Relaxed point defects in EuPd2Al3 (P6/mmm)

Each is one defect in a periodic cell, named by the atoms that it adds and removes. Nearby atoms may have rearranged, and its site needn't be the most stable one. Unless it was free, the lattice is the bulk crystal's, which may come from another functional.

One interstitial H atom (Al18Eu6HPd12, net moment 42.5 μB), relaxed in r2SCAN with the lattice free:
37
Lattice="0 0 -8.5374 -9.436 -0.0027 0 -4.7157 8.1731 0" pbc="T T T"
Eu -14.139 8.152 -8.53
Al -8.005 2.527 -6.41
Al -1.435 2.472 -6.41
Eu -4.733 2.721 -6.41
Eu -9.487 5.466 -6.41
Al -6.201 5.651 -6.41
Al -3.363 5.798 -6.41
H -13.333 7.686 -6.41
Al -11.429 8.169 -6.41
Al -7.584 8.162 -6.41
Pd -6.822 1.499 -4.279
Pd -2.601 1.49 -4.277
Pd -9.44 2.997 -4.277
Al -7.087 4.08 -4.254
Al -2.368 4.073 -4.281
Pd -4.719 5.141 -4.279
Pd -11.509 6.633 -4.251
Pd -7.325 6.659 -4.277
Eu -14.139 8.152 -4.291
Al -9.436 8.17 -4.281
Al -8.017 2.449 -2.141
Al -1.431 2.459 -2.141
Eu -4.713 2.71 -2.141
Eu -9.422 5.428 -2.141
Al -6.139 5.701 -2.141
Al -3.283 5.672 -2.141
Al -11.279 8.162 -2.141
Al -7.571 8.165 -2.141
Pd -6.822 1.499 -0.004
Pd -2.601 1.49 -0.006
Pd -9.44 2.997 -0.006
Al -7.087 4.08 -0.029
Al -2.368 4.073 -0.001
Pd -4.719 5.141 -0.004
Pd -11.509 6.633 -0.032
Pd -7.325 6.659 -0.006
Al -9.436 8.17 -0.001

One Eu vacancy (Al27Eu8Pd18, net moment 56.3 μB), relaxed in r2SCAN:
53
Lattice="-9.4426 0 0 4.7213 -8.1775 0 0 0 12.7872" pbc="T T T"
Pd -2.175 -6.708 0
Pd 2.175 -6.708 0
Pd -4.721 -5.238 0
Al -2.361 -4.089 0
Al 2.361 -4.089 0
Pd 0 -2.94 0
Pd -6.897 -1.47 0
Pd -2.546 -1.47 0
Al -4.721 0 0
Al -3.294 -5.706 2.113
Al 3.294 -5.706 2.113
Eu 0 -5.452 2.07
Eu -4.721 -2.726 2.07
Al -1.427 -2.472 2.113
Al 1.427 -2.472 2.113
Al -6.589 0 2.113
Al -2.854 0 2.113
Pd -2.116 -6.673 4.25
Pd 2.116 -6.673 4.25
Pd -4.721 -5.169 4.25
Pd 0 -3.008 4.25
Pd -6.837 -1.504 4.25
Pd -2.605 -1.504 4.25
Eu 0 0 4.228
Al -2.361 -4.089 4.256
Al 2.361 -4.089 4.256
Al -4.721 0 4.256
Al -3.295 -5.706 6.394
Al 3.295 -5.706 6.394
Eu 0 -5.452 6.394
Eu -4.721 -2.726 6.394
Al -1.427 -2.471 6.394
Al 1.427 -2.471 6.394
Al -6.589 0 6.394
Al -2.853 0 6.394
Pd -2.116 -6.673 8.537
Pd 2.116 -6.673 8.537
Pd -4.721 -5.169 8.537
Al -2.361 -4.089 8.531
Al 2.361 -4.089 8.531
Pd 0 -3.008 8.537
Pd -6.837 -1.504 8.537
Pd -2.605 -1.504 8.537
Al -4.721 0 8.531
Eu 0 0 8.559
Al -3.294 -5.706 10.675
Al 3.294 -5.706 10.675
Eu 0 -5.452 10.717
Eu -4.721 -2.726 10.717
Al -1.427 -2.472 10.675
Al 1.427 -2.472 10.675
Al -6.589 0 10.675
Al -2.854 0 10.675

One Pd vacancy (Al27Eu9Pd17, net moment 63.5 μB), relaxed in r2SCAN:
53
Lattice="-9.4426 0 0 4.7213 -8.1775 0 0 0 12.7872" pbc="T T T"
Eu -4.721 -7.991 0
Pd -2.077 -6.666 0
Pd 2.077 -6.666 0
Al -2.304 -4.113 0
Al 2.304 -4.113 0
Pd 0 -2.951 0
Pd -6.848 -1.529 0
Pd -2.595 -1.529 0
Al -4.721 -0.079 0
Al -3.277 -5.711 2.13
Al 3.277 -5.711 2.13
Eu 0 -5.449 2.134
Eu -4.721 -2.753 2.114
Al -8.016 -2.457 2.121
Al -1.426 -2.457 2.121
Al -6.577 -0.003 2.124
Al -2.866 -0.003 2.124
Eu -4.721 -8.153 4.237
Pd -4.721 -5.148 4.25
Pd 0 -2.999 4.247
Pd -2.098 -6.675 4.269
Pd 2.098 -6.675 4.269
Al -2.352 -4.093 4.268
Al 2.352 -4.093 4.268
Pd -6.839 -1.512 4.255
Pd -2.604 -1.512 4.255
Al -4.721 -0.018 4.261
Al -3.292 -5.704 6.394
Al 3.292 -5.704 6.394
Eu 0 -5.453 6.394
Eu -4.721 -2.728 6.394
Al -1.423 -2.473 6.394
Al 1.423 -2.473 6.394
Al -6.588 -0.008 6.394
Al -2.854 -0.008 6.394
Eu -4.721 -8.153 8.55
Pd -2.098 -6.675 8.519
Pd 2.098 -6.675 8.519
Pd -4.721 -5.148 8.537
Al -2.352 -4.093 8.519
Al 2.352 -4.093 8.519
Pd 0 -2.999 8.54
Pd -6.839 -1.512 8.532
Pd -2.604 -1.512 8.532
Al -4.721 -0.018 8.526
Al -3.277 -5.711 10.658
Al 3.277 -5.711 10.658
Eu 0 -5.449 10.653
Eu -4.721 -2.753 10.673
Al -8.016 -2.457 10.667
Al -1.426 -2.457 10.667
Al -6.577 -0.003 10.663
Al -2.866 -0.003 10.663

One Al vacancy (Al26Eu9Pd18, net moment 63.5 μB), relaxed in r2SCAN:
53
Lattice="-9.4426 0 0 4.7213 -8.1775 0 0 0 12.7872" pbc="T T T"
Al -2.372 -4.074 0.005
Al 2.349 -4.104 0.005
Eu -9.388 0 0.059
Al -6.147 -5.68 2.131
Al -3.297 -5.643 2.131
Eu -0.058 -5.544 2.131
Eu -4.78 -2.634 2.131
Al -1.426 -2.497 2.131
Al 1.424 -2.534 2.131
Al -2.81 0 2.131
Eu -9.388 0 4.203
Pd -2.111 -6.657 4.272
Pd 2.127 -6.677 4.264
Pd -4.721 -5.157 4.264
Al -2.372 -4.074 4.258
Al 2.349 -4.104 4.258
Pd 0 -3.02 4.264
Pd -6.832 -1.521 4.272
Pd -2.594 -1.5 4.264
Al -4.722 0 4.276
Al -3.297 -5.706 6.389
Al 3.294 -5.706 6.389
Eu -0.002 -5.453 6.38
Eu -4.723 -2.724 6.38
Al -1.428 -2.472 6.389
Al 1.424 -2.471 6.389
Al -6.586 0 6.389
Al -2.861 0 6.394
Pd -2.106 -6.664 8.525
Pd 2.12 -6.672 8.525
Pd -4.723 -5.163 8.525
Al -2.363 -4.085 8.525
Al 2.358 -4.092 8.525
Pd -0.001 -3.015 8.525
Pd -6.827 -1.513 8.525
Pd -2.601 -1.506 8.525
Eu -9.432 0 8.525
Al -4.716 0 8.525
Al -3.297 -5.706 10.66
Al 3.294 -5.706 10.661
Eu -0.002 -5.453 10.67
Eu -4.723 -2.724 10.67
Al -1.428 -2.472 10.661
Al 1.424 -2.471 10.66
Al -6.586 0 10.661
Al -2.861 0 10.656
Pd -2.111 -6.657 12.778
Pd 2.127 -6.677 12.786
Pd -4.721 -5.157 12.785
Pd 0 -3.02 12.785
Pd -6.832 -1.521 12.778
Pd -2.594 -1.5 12.786
Al -4.722 0 12.774
